Relaxed point defects in CdIn4P4Se (R3m)

Each is one defect in a periodic cell, named by the atoms that it adds and removes. Nearby atoms may have rearranged, and its site needn't be the most stable one. Unless it was free, the lattice is the bulk crystal's, which may come from another functional.

One Se vacancy (Cd7In28P28Se6, charge +2), relaxed in r2SCAN:
69
Lattice="-8.3894 -7.2655 0 2.0974 -10.8982 0 0 -2.4218 17.2683" pbc="T T T"
Cd -2.06 -10.883 0.03
Cd -2.114 -3.614 0.03
Cd -0.027 -0.042 0.032
Cd -3.827 -14.757 0.179
Cd -6.279 -10.469 0.186
Cd -0.384 -7.464 0.184
P -6.292 -18.182 2.526
P -2.085 -10.874 2.526
P -4.201 -7.261 2.504
P -2.124 -3.625 2.526
P -4.207 -14.524 2.59
P -6.293 -10.896 2.596
P 0.003 -7.254 2.591
In -6.292 -15.786 3.361
In -4.157 -12.092 3.36
In -0.001 -12.11 3.363
In -6.279 -8.457 3.397
In -2.116 -8.473 3.392
In -4.187 -4.866 3.39
In -0.034 -4.822 3.362
P -6.293 -15.744 5.922
P -4.191 -12.105 5.92
P -0.001 -12.104 5.921
P -6.293 -8.469 5.948
P -2.104 -8.473 5.943
P -4.196 -4.843 5.941
P -0.006 -4.842 5.921
In -6.286 -13.325 6.716
In -2.089 -13.321 6.729
In -4.192 -9.695 6.741
In 0.005 -9.692 6.735
In -2.092 -6.056 6.74
In -0.002 -2.43 6.728
In -4.193 -16.952 6.75
P -4.192 -16.952 9.324
P -6.291 -13.321 9.298
P -2.082 -13.314 9.303
P -4.194 -9.69 9.31
P 0.001 -9.687 9.312
P -2.109 -6.047 9.31
P 0.002 -2.442 9.301
In -6.286 -18.194 10.075
In -4.172 -14.523 10.082
In -6.28 -10.908 10.105
In -2.093 -10.901 10.106
In -4.188 -7.28 10.111
In -0.009 -7.261 10.078
In -2.091 -3.638 10.127
P -6.295 -18.206 12.692
P -4.154 -14.513 12.698
P -6.295 -10.878 12.69
P -2.111 -10.909 12.691
P -4.176 -7.272 12.696
P -0.034 -7.239 12.698
P -2.1 -3.631 12.712
In -6.287 -15.748 13.036
In -2.07 -15.777 13.501
In -4.217 -12.092 13.491
In -0.029 -12.118 13.492
In -6.253 -8.469 13.492
In -2.096 -8.518 13.495
In 0.02 -4.816 13.492
Se -2.12 -15.706 16.129
Se -4.172 -12.136 16.12
Se 0.037 -12.09 16.122
Se -6.349 -8.483 16.122
Se -2.108 -8.448 16.124
Se -0.006 -4.889 16.121
Cd -4.218 -9.692 17.255

One Se vacancy (Cd7In28P28Se6, charge -2), loosely relaxed in r2SCAN:
69
Lattice="-8.3894 -7.2655 0 2.0974 -10.8982 0 0 -2.4218 17.2683" pbc="T T T"
Cd -6.572 -11.522 0.019
Cd 0.389 -6.725 0.003
P -4.284 -14.458 2.23
P -6.316 -18.119 2.481
P -6.344 -10.852 2.513
P -2.137 -10.854 2.474
P -4.237 -7.237 2.472
P -0.055 -7.238 2.511
P -2.121 -3.601 2.476
In -4.278 -4.777 3.194
In -6.301 -15.675 3.266
In -4.245 -12.109 3.267
In -0.022 -12.071 3.285
In -6.321 -8.451 3.315
In -2.132 -8.446 3.324
In -0.022 -4.836 3.355
P -4.207 -4.829 5.836
P -6.279 -15.729 5.873
P -4.201 -12.122 5.878
P 0.004 -12.083 5.882
P -6.303 -8.468 5.906
P -2.121 -8.471 5.922
P -0.023 -4.838 5.933
In -4.179 -16.946 6.73
In -6.298 -13.327 6.746
In -2.081 -13.321 6.711
In -4.206 -9.71 6.739
In 0.008 -9.666 6.732
In -0.002 -2.421 6.742
In -2.114 -6.054 6.762
P -4.161 -16.972 9.303
P -6.271 -13.347 9.325
P -2.054 -13.339 9.291
P -4.168 -9.714 9.325
P 0.02 -9.712 9.316
P 0.028 -2.456 9.313
P -2.049 -6.097 9.367
In -4.148 -14.552 10.149
In -6.259 -18.2 10.15
In -6.259 -10.934 10.172
In -2.065 -10.939 10.186
In -4.163 -7.294 10.188
In -2.062 -3.664 10.178
In 0.078 -7.331 10.281
P -6.23 -18.191 12.69
P -4.148 -14.575 12.688
P -6.246 -10.962 12.742
P -2.052 -10.933 12.769
P -4.145 -7.296 12.764
P -2.015 -3.668 12.758
P 0.206 -7.407 12.879
In -2.052 -15.737 13.537
In -6.275 -8.543 13.533
In -4.138 -12.196 13.563
In 0.103 -12.126 13.567
In -2.005 -8.487 13.575
In 0.061 -4.961 13.567
In -5.946 -15.949 14.067
Se -2.227 -15.646 16.164
Se -4.439 -12.286 16.19
Se 0.072 -11.829 16.199
Se -2.105 -8.555 16.205
Se -6.323 -8.326 16.155
Se -0.006 -4.887 16.197
Cd -4.854 -16.52 16.826
Cd -6.292 -20.567 17.207
Cd -2.076 -13.145 17.193
Cd -4.31 -9.783 17.203
Cd -2.226 -6.057 17.202

One Se vacancy (Cd7In28P28Se6, charge +1, atomic moments summing to 0.4 μB), relaxed in r2SCAN:
69
Lattice="-8.3894 -7.2655 0 2.0974 -10.8982 0 0 -2.4218 17.2683" pbc="T T T"
Cd -2.072 -10.88 0.005
Cd -2.11 -3.62 0.003
Cd -0.023 -0.036 0.011
Cd -3.911 -14.696 0.092
Cd -6.285 -10.566 0.11
Cd -0.291 -7.42 0.103
P -6.297 -18.18 2.511
P -4.213 -14.519 2.538
P -2.088 -10.876 2.507
P -4.203 -7.26 2.487
P 0.006 -7.249 2.545
P -2.123 -3.624 2.507
P -6.297 -10.904 2.551
In -6.292 -15.777 3.341
In -4.163 -12.094 3.343
In -0.005 -12.113 3.356
In -6.283 -8.466 3.368
In -2.111 -8.469 3.361
In -4.194 -4.859 3.36
In -0.031 -4.824 3.352
P -6.295 -15.741 5.905
P -4.195 -12.107 5.906
P -0.008 -12.109 5.919
P -6.294 -8.473 5.927
P -2.099 -8.47 5.921
P -4.196 -4.842 5.922
P -0.006 -4.835 5.916
In -4.194 -16.953 6.742
In -6.29 -13.323 6.724
In -2.1 -13.325 6.748
In -4.19 -9.694 6.738
In 0.005 -9.692 6.736
In -2.091 -6.057 6.748
In -0.001 -2.42 6.748
P -4.19 -16.955 9.309
P -6.293 -13.319 9.298
P -2.11 -13.331 9.321
P -4.191 -9.688 9.305
P -0.001 -9.688 9.305
P -2.082 -6.059 9.32
P -0.001 -2.406 9.32
In -6.286 -18.146 10.143
In -4.21 -14.547 10.144
In -6.288 -10.903 10.112
In -2.091 -10.909 10.118
In -4.183 -7.271 10.12
In 0.026 -7.283 10.143
In -2.09 -3.638 10.119
P -6.287 -18.13 12.726
P -4.224 -14.55 12.729
P -6.288 -10.899 12.692
P -2.095 -10.902 12.698
P -4.191 -7.267 12.701
P 0.035 -7.291 12.729
P -2.091 -3.635 12.7
In -2.1 -15.74 13.46
In -4.186 -12.129 13.457
In 0.024 -12.112 13.454
In -6.296 -8.481 13.458
In -2.08 -8.48 13.461
In 0.011 -4.87 13.452
In -6.281 -15.753 13.763
Se -2.108 -15.703 16.108
Se -4.178 -12.128 16.107
Se 0.034 -12.1 16.104
Se -6.343 -8.485 16.108
Se -2.106 -8.454 16.11
Se -0.008 -4.879 16.102
Cd -4.218 -9.687 17.237

One Se vacancy (Cd7In28P28Se6, charge -1, atomic moments summing to 0.5 μB), loosely relaxed in r2SCAN:
69
Lattice="-8.3894 -7.2655 0 2.0974 -10.8982 0 0 -2.4218 17.2683" pbc="T T T"
P -4.271 -14.477 2.296
P -6.32 -18.135 2.492
P -6.339 -10.898 2.477
P -2.133 -10.869 2.484
P -4.236 -7.247 2.472
P -0.02 -7.23 2.478
P -2.13 -3.609 2.483
In -4.266 -4.8 3.226
In -6.296 -15.698 3.294
In -4.236 -12.118 3.29
In -0.027 -12.088 3.308
In -6.323 -8.478 3.29
In -2.118 -8.45 3.291
In -0.029 -4.836 3.353
P -6.285 -15.733 5.888
P -4.199 -12.113 5.887
P -0.005 -12.095 5.899
P -6.298 -8.483 5.887
P -2.1 -8.462 5.889
P -4.211 -4.829 5.854
P -0.016 -4.831 5.93
In -4.183 -16.961 6.719
In -6.292 -13.324 6.742
In -2.093 -13.326 6.734
In -4.188 -9.695 6.721
In 0.005 -9.676 6.734
In -2.109 -6.052 6.747
In 0 -2.413 6.752
P -4.159 -16.97 9.302
P -6.27 -13.336 9.323
P -2.07 -13.346 9.32
P -4.166 -9.703 9.312
P 0.018 -9.7 9.319
P -2.056 -6.078 9.347
P 0.028 -2.428 9.333
In -6.257 -18.165 10.165
In -4.17 -14.562 10.166
In -6.258 -10.919 10.162
In -2.068 -10.931 10.17
In -4.157 -7.289 10.173
In 0.063 -7.308 10.231
In -2.06 -3.656 10.175
P -6.241 -18.159 12.731
P -4.171 -14.568 12.73
P -6.253 -10.934 12.741
P -2.057 -10.925 12.754
P 0.139 -7.359 12.83
P -4.153 -7.284 12.755
P -2.037 -3.654 12.76
In -2.061 -15.74 13.547
In -6.273 -8.517 13.543
In -4.146 -12.168 13.555
In 0.083 -12.12 13.561
In -2.03 -8.489 13.564
In 0.051 -4.924 13.557
In -6.112 -15.844 13.975
Se -2.257 -15.677 16.173
Se -4.401 -12.23 16.185
Se 0.074 -11.917 16.198
Se -2.034 -8.55 16.198
Se -6.341 -8.312 16.168
Se 0.026 -4.944 16.191
Cd -4.81 -16.568 16.942
Cd -6.44 -13.889 17.226
Cd -2.091 -13.181 17.215
Cd -8.371 -9.719 17.23
Cd -4.275 -9.726 17.213
Cd 0.409 -9.314 17.224
Cd -2.225 -6.062 17.216

One P vacancy (Cd7In28P27Se7, charge +3), relaxed in r2SCAN:
69
Lattice="-8.3894 -7.2655 0 2.0974 -10.8982 0 0 -2.4218 17.2683" pbc="T T T"
P -4.147 -14.534 2.468
P -6.33 -10.936 2.476
P -2.136 -10.862 2.482
P -4.136 -7.255 2.484
P -0.015 -7.232 2.478
P -2.115 -3.669 2.478
In -4.21 -12.119 3.355
In -2.042 -8.47 3.413
In -4.196 -4.882 3.402
In -0.036 -4.819 3.412
In -6.277 -15.214 3.544
In -0.469 -12.372 3.549
In -5.823 -8.747 3.54
P -4.199 -12.111 5.919
P -2.124 -8.464 5.947
P 0.001 -4.864 5.942
P -4.179 -4.825 5.938
P -6.291 -15.746 5.973
P 0.01 -12.094 5.972
P -6.308 -8.469 5.967
In -4.15 -16.934 6.774
In -6.277 -13.301 6.82
In -2.115 -13.322 6.812
In -4.187 -9.716 6.811
In -0.036 -9.66 6.779
In -2.096 -6.053 6.794
In 0.001 -2.472 6.778
P -4.193 -16.955 9.321
P -2.098 -13.318 9.349
P -4.205 -9.689 9.347
P 0.004 -9.696 9.323
P -2.096 -6.051 9.337
P -0.002 -2.423 9.326
P -6.292 -13.323 9.356
In -6.282 -18.173 10.138
In -4.188 -14.545 10.148
In -2.093 -10.897 10.141
In -4.187 -7.266 10.139
In -0.002 -7.283 10.136
In -6.297 -10.905 10.161
In -2.087 -3.639 10.154
P -6.284 -18.175 12.715
P -4.187 -14.537 12.711
P -6.293 -10.9 12.733
P -2.111 -10.892 12.706
P -4.17 -7.257 12.705
P 0.005 -7.294 12.701
P -2.084 -3.631 12.728
In -6.274 -15.758 13.476
In -2.084 -15.743 13.483
In -4.189 -12.126 13.482
In -0.015 -12.101 13.462
In -6.252 -8.469 13.462
In -2.087 -8.488 13.505
In 0.01 -4.891 13.463
Se -2.118 -15.767 16.118
Se -6.295 -15.71 16.112
Se -4.153 -12.13 16.119
Se -0.081 -12.044 16.131
Se -2.098 -8.479 16.139
Se -6.18 -8.435 16.127
Se -0.004 -4.962 16.127
Cd 0.01 -2.431 16.408
Cd -4.245 -16.91 17.215
Cd -2.099 -13.397 17.229
Cd -6.212 -13.306 17.225
Cd -4.136 -9.759 17.232
Cd 0.029 -9.616 17.224
Cd -2.168 -6.074 17.225

One P vacancy (Cd7In28P27Se7, charge -3), relaxed in r2SCAN:
69
Lattice="-8.3894 -7.2655 0 2.0974 -10.8982 0 0 -2.4218 17.2683" pbc="T T T"
P -6.301 -18.155 2.467
P -4.182 -14.545 2.526
P -6.291 -10.878 2.524
P -2.101 -10.893 2.467
P -4.189 -7.259 2.482
P -0.008 -7.284 2.507
P -2.102 -3.635 2.493
In -4.184 -12.118 3.324
In -0.003 -12.109 3.322
In -6.29 -8.455 3.327
In -2.099 -8.49 3.345
In 0.005 -4.862 3.309
In -6.288 -15.756 3.353
In -4.182 -4.859 3.368
P -6.298 -15.756 5.93
P -4.193 -12.118 5.911
P -0.014 -12.118 5.903
P -6.306 -8.47 5.899
P -2.102 -8.493 5.925
P 0 -4.869 5.883
P -4.202 -4.867 5.953
In -0.002 -2.45 6.72
In -4.213 -16.979 6.837
In -6.289 -13.334 6.772
In -2.097 -13.344 6.794
In -4.21 -9.696 6.759
In 0.004 -9.711 6.816
In -2.078 -6.074 6.778
P -0.004 -2.506 9.247
P -6.289 -13.352 9.336
P -4.225 -9.686 9.312
P -2.068 -6.093 9.337
P -4.297 -17.042 9.395
P -2.127 -13.363 9.361
P 0.051 -9.769 9.37
In -4.22 -14.619 10.227
In -6.313 -10.929 10.19
In -2.119 -10.894 10.164
In 0.027 -7.35 10.222
In -4.201 -7.251 10.167
In -2.071 -3.665 10.183
In -6.317 -18.432 10.57
P 0.081 -14.316 12.739
P -2.195 -10.897 12.719
P -6.335 -10.705 12.749
P -4.123 -7.152 12.717
P -4.354 -14.641 12.802
P 0.142 -7.34 12.792
In 0.317 -11.586 13.113
In -6.575 -7.978 13.204
In -2.045 -15.592 13.445
In -2.074 -8.45 13.448
In 0.016 -4.839 13.442
In -4.322 -12.128 13.464
In -6.294 -16.385 13.697
Se 0.019 -12.091 15.965
Se -6.286 -8.461 16.022
Se -2.104 -15.734 16.126
Se -4.183 -12.089 16.132
Se -2.068 -8.479 16.129
Se -0.002 -4.805 16.129
Se -6.287 -15.699 16.31
Cd -6.299 -20.485 17.183
Cd -2.021 -13.289 17.185
Cd 0.015 -9.784 17.243
Cd -4.223 -9.634 17.201
Cd -2.091 -6.053 17.216
Cd -4.191 -17.027 17.256
Cd -6.291 -13.242 17.266

One P vacancy (Cd7In28P27Se7, charge +1), relaxed in r2SCAN:
69
Lattice="-8.3894 -7.2655 0 2.0974 -10.8982 0 0 -2.4218 17.2683" pbc="T T T"
Cd 1.996 -10.814 0.837
P -4.205 -14.569 2.431
P -6.319 -10.941 2.427
P -0.01 -7.278 2.444
P -4.142 -7.198 2.441
P -2.043 -3.633 2.441
P -2.13 -10.915 2.458
In -6.308 -15.731 3.246
In -4.227 -12.154 3.32
In -0.053 -12.126 3.268
In -2.083 -8.497 3.327
In -4.174 -4.791 3.331
In -5.984 -8.635 3.393
In 0.004 -4.864 3.357
P -6.298 -15.781 5.826
P 0.035 -12.083 5.837
P -4.205 -12.118 5.884
P -6.306 -8.467 5.901
P -2.11 -8.48 5.898
P -0.009 -4.867 5.909
P -4.181 -4.827 5.893
In -4.182 -16.933 6.721
In -6.289 -13.354 6.71
In -2.079 -13.306 6.704
In -4.185 -9.71 6.746
In -0.001 -9.684 6.741
In -0.007 -2.448 6.724
In -2.106 -6.072 6.759
P -4.198 -16.955 9.29
P -6.291 -13.334 9.287
P -2.077 -13.309 9.281
P -4.198 -9.697 9.316
P 0.01 -9.676 9.313
P -2.114 -6.06 9.331
P 0.002 -2.419 9.292
In -4.175 -14.533 10.115
In -6.295 -10.916 10.139
In -2.075 -10.906 10.15
In -2.084 -3.636 10.149
In -6.283 -18.174 10.151
In -4.212 -7.284 10.163
In 0.004 -7.255 10.161
P -6.287 -18.171 12.734
P -4.183 -14.53 12.691
P -6.291 -10.899 12.724
P -2.066 -10.907 12.733
P -4.221 -7.288 12.749
P 0.007 -7.23 12.746
P -2.088 -3.633 12.732
In -2.087 -15.755 13.511
In -6.28 -15.744 13.503
In -4.178 -12.113 13.504
In -2.083 -8.482 13.503
In 0.032 -12.131 13.596
In -6.313 -8.505 13.616
In 0.013 -4.816 13.614
Se -2.099 -15.756 16.133
Se -6.303 -15.729 16.124
Se -4.186 -12.089 16.129
Se -2.097 -8.464 16.124
Se 0.113 -12.195 16.242
Se -6.483 -8.576 16.271
Se 0.001 -4.616 16.264
Cd -4.193 -17.002 17.163
Cd -6.339 -13.289 17.152
Cd -2.086 -13.307 17.193
Cd -0.016 -9.738 17.178
Cd -4.24 -9.636 17.173
Cd -2.027 -6.029 17.173

One P vacancy (Cd7In28P27Se7, charge -1), relaxed in r2SCAN:
69
Lattice="-8.3894 -7.2655 0 2.0974 -10.8982 0 0 -2.4218 17.2683" pbc="T T T"
Cd -2.138 -10.913 0.009
Cd -0.033 -7.281 0.044
P -4.197 -7.26 2.446
P -6.279 -18.162 2.471
P -4.199 -14.55 2.473
P -6.291 -10.903 2.512
P -2.103 -10.896 2.528
P -2.096 -3.623 2.5
P -0.012 -7.264 2.554
In -6.29 -15.763 3.338
In -4.191 -12.138 3.327
In 0.015 -12.104 3.331
In -6.275 -8.478 3.317
In -4.186 -4.853 3.316
In 0.004 -4.841 3.342
In -2.1 -8.484 3.363
P -6.278 -15.762 5.92
P -4.175 -12.129 5.914
P 0.016 -12.116 5.926
P -6.258 -8.488 5.894
P -4.166 -4.853 5.898
P 0.027 -4.845 5.914
P -2.047 -8.498 5.973
In -4.163 -16.971 6.722
In -6.266 -13.345 6.745
In 0.032 -2.426 6.736
In -2.076 -13.347 6.771
In -4.163 -9.708 6.761
In -2.059 -6.059 6.757
In 0.071 -9.735 6.868
P -4.107 -16.967 9.278
P -6.256 -13.381 9.31
P -4.14 -9.701 9.332
P -2.004 -6.035 9.326
P 0.068 -2.468 9.296
P -2.082 -13.354 9.354
P 0.172 -9.802 9.5
In -6.24 -10.979 10.134
In -4.092 -7.248 10.122
In -4.176 -14.592 10.199
In -2.045 -10.929 10.205
In 0.049 -7.328 10.195
In -2.035 -3.609 10.208
In -5.98 -18.326 10.393
P -6.32 -10.874 12.689
P -4.21 -7.11 12.676
P -4.436 -14.727 12.773
P 0.052 -14.221 12.78
P -2.219 -10.938 12.768
P -0.107 -7.243 12.755
In -6.538 -8.265 12.941
In -2.091 -15.565 13.493
In -4.329 -12.239 13.526
In -2.244 -8.477 13.493
In -0.049 -4.779 13.502
In -6.658 -16.143 13.595
In 0.16 -11.585 13.596
Se -6.375 -8.424 15.801
Se -2.129 -15.733 16.137
Se -2.127 -8.465 16.139
Se -0.01 -4.807 16.143
Se -6.334 -15.747 16.195
Se -4.229 -12.098 16.152
Se -0.036 -12.104 16.198
Cd -6.226 -20.502 17.2
Cd -4.227 -17.056 17.201
Cd -4.311 -9.608 17.155
Cd -2.103 -6.032 17.24
Cd -6.32 -13.309 17.262

One P vacancy (Cd7In28P27Se7, charge -2, atomic moments summing to 0.5 μB), relaxed in r2SCAN:
69
Lattice="-8.3894 -7.2655 0 2.0974 -10.8982 0 0 -2.4218 17.2683" pbc="T T T"
Cd -0.007 -7.312 0.007
P -6.291 -18.159 2.473
P -4.19 -14.546 2.501
P -6.29 -10.894 2.512
P -2.1 -10.895 2.499
P -4.192 -7.263 2.468
P -0.007 -7.273 2.528
P -2.098 -3.629 2.495
In -6.288 -15.758 3.346
In -4.187 -12.127 3.326
In 0.007 -12.109 3.328
In -6.283 -8.471 3.319
In -4.183 -4.857 3.34
In 0.005 -4.851 3.326
In -2.096 -8.486 3.353
P -6.288 -15.761 5.925
P -4.183 -12.127 5.913
P 0.002 -12.121 5.917
P -6.282 -8.483 5.894
P -2.074 -8.498 5.946
P -4.182 -4.865 5.921
P 0.015 -4.86 5.899
In 0.017 -2.442 6.731
In -4.187 -16.978 6.773
In -2.086 -13.352 6.78
In -6.275 -13.342 6.762
In -4.187 -9.705 6.758
In 0.036 -9.727 6.84
In -2.067 -6.07 6.765
P -4.204 -17.008 9.329
P -6.274 -13.363 9.327
P -4.185 -9.692 9.318
P -2.037 -6.061 9.329
P 0.031 -2.486 9.275
P -2.104 -13.357 9.355
P 0.101 -9.783 9.43
In -4.148 -7.248 10.138
In -4.196 -14.608 10.204
In -6.275 -10.95 10.169
In -2.087 -10.913 10.182
In 0.034 -7.336 10.208
In -2.055 -3.635 10.193
In -6.153 -18.366 10.481
P -2.223 -10.917 12.74
P -6.327 -10.771 12.726
P -4.156 -7.123 12.691
P -4.392 -14.689 12.781
P 0.07 -14.271 12.757
P 0.034 -7.301 12.776
In -6.567 -8.088 13.088
In 0.21 -11.598 13.392
In -2.065 -15.579 13.472
In -4.338 -12.185 13.5
In -2.154 -8.461 13.47
In -0.009 -4.81 13.474
In -6.468 -16.288 13.62
Se -6.323 -8.439 15.929
Se -2.115 -15.73 16.133
Se -4.207 -12.091 16.144
Se -0.011 -12.098 16.088
Se -2.096 -8.472 16.133
Se -0.005 -4.804 16.137
Se -6.307 -15.728 16.236
Cd -6.258 -20.494 17.2
Cd -4.21 -17.033 17.232
Cd -2.086 -13.311 17.234
Cd -4.267 -9.616 17.184
Cd -2.096 -6.043 17.227
Cd -6.306 -13.282 17.257

One P vacancy (Cd7In28P27Se7, charge -4, atomic moments summing to 0.6 μB), relaxed in r2SCAN:
69
Lattice="-8.3894 -7.2655 0 2.0974 -10.8982 0 0 -2.4218 17.2683" pbc="T T T"
P -6.299 -18.161 2.489
P -4.191 -14.534 2.516
P -6.295 -10.883 2.511
P -2.109 -10.9 2.49
P -4.189 -7.261 2.491
P -0.005 -7.276 2.501
P -2.097 -3.631 2.476
In -4.195 -12.117 3.34
In -0.002 -12.114 3.329
In -6.288 -8.465 3.338
In -2.096 -8.487 3.342
In 0.003 -4.858 3.319
In -4.181 -4.849 3.344
In -6.289 -15.752 3.351
P -6.296 -15.758 5.924
P -4.199 -12.12 5.921
P -0.007 -12.119 5.905
P -6.306 -8.476 5.91
P -2.108 -8.49 5.917
P -4.19 -4.852 5.921
P 0.001 -4.867 5.892
In -4.19 -16.967 6.818
In -6.291 -13.343 6.784
In -2.092 -13.338 6.792
In -4.207 -9.697 6.777
In -0.003 -9.706 6.809
In -2.087 -6.073 6.778
In -0.001 -2.451 6.768
P -6.295 -13.343 9.338
P -2.111 -13.336 9.347
P -4.216 -9.689 9.325
P 0.038 -9.74 9.346
P -2.087 -6.077 9.333
P -0.004 -2.427 9.291
P -4.265 -17.008 9.358
In -4.196 -14.595 10.214
In -6.326 -10.914 10.196
In -2.097 -10.884 10.192
In -4.215 -7.252 10.193
In 0.008 -7.331 10.215
In -2.062 -3.647 10.186
In -6.306 -18.282 10.637
P 0.031 -14.385 12.738
P -2.096 -10.912 12.743
P -6.307 -10.763 12.748
P -4.222 -7.255 12.743
P -4.292 -14.601 12.775
P 0.106 -7.306 12.775
In 0.454 -11.693 13.217
In -6.741 -8.077 13.266
In -2.061 -15.693 13.421
In -4.243 -12.116 13.433
In -2.087 -8.455 13.418
In 0.007 -4.834 13.419
In -6.29 -16.359 13.483
Se -2.114 -15.74 16.123
Se -4.191 -12.092 16.128
Se -0.006 -12.105 16.06
Se -6.276 -8.467 16.093
Se -2.067 -8.474 16.119
Se 0.002 -4.799 16.123
Se -6.292 -15.701 16.204
Cd -6.295 -20.495 17.206
Cd -4.226 -16.992 17.238
Cd -6.297 -13.285 17.238
Cd -2.056 -13.301 17.208
Cd 0.039 -9.745 17.227
Cd -4.205 -9.645 17.21
Cd -2.09 -6.045 17.193

One Cd vacancy (Cd6In28P28Se7, charge -2), relaxed in r2SCAN:
69
Lattice="-8.3894 -7.2655 0 2.0974 -10.8982 0 0 -2.4218 17.2683" pbc="T T T"
P -6.293 -18.163 2.264
P -4.213 -14.538 2.496
P -6.294 -10.881 2.494
P -2.085 -10.905 2.496
P -4.207 -7.261 2.495
P 0.005 -7.278 2.492
P -2.094 -3.625 2.496
In -6.29 -15.854 3.271
In -4.192 -12.115 3.279
In 0.098 -12.066 3.27
In -2.101 -8.483 3.294
In -6.377 -8.426 3.273
In 0.009 -4.857 3.29
In -4.19 -4.842 3.296
P -6.293 -15.747 5.888
P -4.195 -12.108 5.886
P 0.005 -12.103 5.885
P -6.299 -8.473 5.887
P -2.097 -8.477 5.9
P -4.196 -4.84 5.902
P -0.002 -4.843 5.897
In -4.195 -16.96 6.73
In -6.286 -13.332 6.716
In -2.086 -13.317 6.718
In -4.197 -9.691 6.72
In 0.01 -9.695 6.734
In -2.093 -6.059 6.732
In 0.004 -2.423 6.732
P -4.196 -16.953 9.319
P -6.293 -13.317 9.308
P -2.094 -13.319 9.312
P -4.196 -9.692 9.314
P 0.005 -9.681 9.324
P -2.101 -6.054 9.322
P 0 -2.421 9.318
In -6.286 -18.171 10.183
In -4.19 -14.534 10.162
In -6.289 -10.903 10.177
In -2.086 -10.904 10.168
In -4.194 -7.277 10.17
In 0.006 -7.263 10.173
In -2.09 -3.636 10.179
P -6.291 -18.177 12.748
P -4.193 -14.529 12.737
P -6.304 -10.891 12.744
P -2.092 -10.903 12.743
P -4.2 -7.268 12.745
P 0.003 -7.259 12.747
P -2.089 -3.628 12.743
In -6.288 -15.763 13.563
In -2.08 -15.743 13.566
In -4.203 -12.104 13.564
In -0.002 -12.114 13.65
In -2.091 -8.483 13.565
In -6.278 -8.478 13.653
In 0.005 -4.858 13.652
Se -2.12 -15.762 16.175
Se -6.302 -15.718 16.171
Se 0.196 -12.237 16.205
Se -4.174 -12.098 16.173
Se -6.509 -8.599 16.206
Se -2.094 -8.469 16.176
Se 0 -4.602 16.204
Cd -4.208 -17.088 17.226
Cd -1.995 -13.265 17.226
Cd -6.396 -13.248 17.223
Cd -0.002 -9.826 17.22
Cd -4.308 -9.608 17.226
Cd -1.982 -5.987 17.224

One Cd vacancy (Cd6In28P28Se7, charge -1, atomic moments summing to 0.6 μB), loosely relaxed in r2SCAN:
69
Lattice="-8.3894 -7.2655 0 2.0974 -10.8982 0 0 -2.4218 17.2683" pbc="T T T"
P -6.287 -18.183 2.249
P -4.216 -14.548 2.48
P -6.294 -10.883 2.476
P -2.091 -10.909 2.478
P -4.194 -7.259 2.48
P 0.01 -7.287 2.478
P -2.082 -3.625 2.476
In -6.302 -15.858 3.301
In -4.205 -12.106 3.3
In 0.071 -12.052 3.291
In -2.104 -8.476 3.314
In -6.366 -8.41 3.293
In -4.197 -4.826 3.313
In 0.006 -4.849 3.311
P -6.29 -15.748 5.893
P -4.193 -12.109 5.888
P 0.01 -12.1 5.886
P -6.295 -8.47 5.888
P -2.094 -8.476 5.903
P -4.19 -4.838 5.901
P 0.002 -4.843 5.899
In -4.192 -16.956 6.745
In -6.287 -13.329 6.73
In -2.086 -13.313 6.731
In -4.196 -9.688 6.732
In -2.093 -6.057 6.747
In 0.005 -2.419 6.742
In 0.008 -9.691 6.751
P -4.193 -16.953 9.323
P -6.291 -13.318 9.311
P -2.092 -13.318 9.313
P -4.195 -9.693 9.315
P 0.006 -9.68 9.33
P -2.103 -6.054 9.326
P 0.001 -2.42 9.318
In -6.285 -18.171 10.184
In -4.189 -14.533 10.163
In -6.29 -10.903 10.176
In -2.086 -10.903 10.171
In -4.195 -7.28 10.176
In 0.005 -7.26 10.175
In -2.089 -3.635 10.179
P -6.294 -18.179 12.749
P -4.195 -14.53 12.737
P -6.304 -10.894 12.742
P -2.092 -10.903 12.744
P 0.002 -7.257 12.749
P -2.091 -3.63 12.742
P -4.204 -7.273 12.751
In -6.29 -15.764 13.554
In -2.083 -15.746 13.557
In -4.201 -12.105 13.555
In -0.004 -12.118 13.642
In -6.286 -8.485 13.648
In -2.091 -8.483 13.558
In 0.004 -4.854 13.643
Se -2.121 -15.768 16.173
Se -6.307 -15.72 16.169
Se 0.206 -12.244 16.204
Se -4.169 -12.099 16.17
Se -6.516 -8.604 16.214
Se -2.092 -8.47 16.176
Se 0.004 -4.592 16.204
Cd -4.214 -17.083 17.207
Cd -1.992 -13.273 17.202
Cd -6.388 -13.248 17.2
Cd -0.003 -9.833 17.203
Cd -4.304 -9.613 17.205
Cd -1.981 -5.991 17.2
